Relaxed structures: R-3m AgScO2(0001) on Fm-3m ZrO2(111)

4 cells of AgScO2(0001) on 3 of ZrO2(111), with [11-20] along [1-21]; the film is strained by −2.8% and −2.8% in the plane and +1.3% along its normal. The learned potential PET-MAD placed the film on the substrate, for up to three pairs of terminations. DFT then relaxed up to 6 Å on each side of the interface, with the rest of the substrate held and the rest of the film rigid, and the same atoms of each slab alone.

The interface (12 Ag, 66 O, 12 Sc and 21 Zr atoms), relaxed in r2SCAN+rVV10:
111
Lattice="0 6.2226 0 -5.3889 -3.1113 0 0 0 53.76" pbc="T T F"
O -5.386 -1.037 7.353
O -3.59 2.074 7.353
O -1.793 5.186 7.353
Zr -3.594 -0.008 8.148
Zr -1.798 3.103 8.148
Zr -0.002 6.214 8.148
O -5.387 1.035 8.888
O -1.794 1.035 8.888
O -3.591 4.146 8.888
O -3.592 -0.002 10.295
O -5.388 3.109 10.295
O -1.796 3.109 10.295
Zr -3.597 -2.076 11.041
Zr -1.801 1.035 11.041
Zr -0.004 4.146 11.041
O -5.388 -1.039 11.77
O -3.592 2.073 11.77
O -1.796 5.184 11.77
O -3.593 -2.074 13.24
O -1.796 1.037 13.24
O 0 4.148 13.24
Zr -1.796 -1.037 13.973
Zr -3.593 2.074 13.973
Zr 0 2.074 13.973
O -3.593 0 14.707
O 0 0 14.707
O -1.796 3.111 14.707
O -1.796 -1.037 16.173
O -3.593 2.074 16.173
O 0 2.074 16.173
Zr -3.593 0 16.907
Zr 0 0 16.907
Zr -1.796 3.111 16.907
O -3.593 -2.074 17.64
O -1.796 1.037 17.64
O 0 4.148 17.64
O -3.593 0 19.107
O 0 0 19.107
O -1.796 3.111 19.107
Zr -3.593 -2.074 19.84
Zr -1.796 1.037 19.84
Zr 0 4.148 19.84
O -1.796 -1.037 20.573
O -3.593 2.074 20.573
O 0 2.074 20.573
O -3.589 4.147 22.042
O -0.021 4.148 22.046
O -1.803 1.043 22.057
Zr -1.798 -1.028 22.778
Zr -3.614 2.078 22.781
Zr -0.007 2.066 22.779
O -3.625 -0.005 23.498
O -5.375 3.115 23.511
O -1.816 3.12 23.554
O -5.388 -1.051 24.948
O -1.823 -0.958 24.919
O -3.614 2.029 24.953
Zr -3.587 -0.045 25.643
Zr -5.381 -3.071 25.709
Zr -1.862 3.096 25.678
O -0.109 4.162 26.343
O -3.56 4.136 26.407
O -1.805 1.072 26.511
Ag -5.144 0.999 28.345
Ag -0.696 0.959 28.482
O -4.51 -2.23 30.03
O -1.667 -0.645 30.025
O -1.674 2.415 30.021
O -4.425 0.883 30.18
Sc -2.63 3.998 30.922
Sc -2.605 0.883 31.121
Sc -5.325 -0.675 31.241
Sc -5.326 2.447 31.251
O -3.49 -0.703 32.173
O -0.853 0.889 32.229
O -3.487 2.474 32.175
O -0.894 3.995 32.195
Ag -3.534 -0.668 34.264
Ag -0.84 0.888 34.264
Ag -3.534 2.443 34.264
Ag -0.84 3.999 34.264
O -3.535 -0.667 36.337
O -0.841 0.889 36.337
O -3.535 2.444 36.337
O -0.841 4 36.337
Sc -4.433 -2.224 37.4
Sc -1.739 -0.668 37.4
Sc -4.433 0.888 37.4
Sc -1.739 2.443 37.4
O -5.332 -0.668 38.464
O -2.637 0.887 38.464
O -5.332 2.443 38.464
O -2.637 3.998 38.464
Ag -5.331 -0.668 40.537
Ag -2.636 0.888 40.537
Ag -5.331 2.443 40.537
Ag -2.636 3.999 40.537
O -5.364 -0.661 42.603
O -2.608 0.895 42.59
O -5.364 2.451 42.603
O -2.608 4.006 42.59
Sc -3.553 -0.66 43.598
Sc -3.553 2.452 43.598
Sc -0.826 0.896 43.72
Sc -0.826 4.007 43.72
O -4.42 -2.217 44.684
O -4.42 0.894 44.684
O -1.762 -0.662 44.761
O -1.762 2.45 44.761
Ag -2.742 0.89 46.223
Ag -2.742 4.002 46.223

The strained slab of R-3m AgScO2(0001) alone (12 Ag, 24 O and 12 Sc atoms), relaxed in r2SCAN+rVV10:
48
Lattice="0 6.2226 0 -5.3889 -3.1113 0 0 0 30.72" pbc="T T F"
Ag -1.068 0.964 6.519
Ag -1.067 4.076 6.518
O -2.07 -0.592 7.966
O -2.071 2.52 7.966
O -4.822 -2.147 8.063
O -4.822 0.964 8.063
Sc -3.016 0.964 9.011
Sc -3.017 4.075 9.011
Sc -0.284 2.519 9.181
Sc -0.284 5.631 9.182
O -3.856 -0.592 10.141
O -3.856 2.519 10.141
O -1.243 0.964 10.16
O -1.243 4.075 10.16
Ag -3.891 -0.595 12.223
Ag -1.196 0.96 12.223
Ag -3.891 2.516 12.223
Ag -1.196 4.072 12.223
O -3.892 -0.595 14.296
O -1.197 0.961 14.296
O -3.892 2.517 14.296
O -1.197 4.072 14.296
Sc -4.79 -2.151 15.36
Sc -2.095 -0.595 15.36
Sc -4.79 0.961 15.36
Sc -2.095 2.516 15.36
O -2.994 0.96 16.424
O -0.299 2.515 16.424
O -2.994 4.071 16.424
O -0.299 5.627 16.424
Ag -2.993 0.96 18.496
Ag -0.298 2.516 18.496
Ag -2.993 4.072 18.496
Ag -0.298 5.627 18.496
O -2.964 0.967 20.55
O -2.964 4.079 20.55
O -0.332 2.523 20.562
O -0.332 5.635 20.562
Sc -3.909 -0.587 21.557
Sc -3.909 2.524 21.557
Sc -1.182 0.968 21.679
Sc -1.182 4.08 21.679
O -4.777 -2.144 22.643
O -4.777 0.967 22.643
O -2.118 -0.589 22.721
O -2.118 2.522 22.721
Ag -3.099 0.963 24.182
Ag -3.099 4.074 24.182
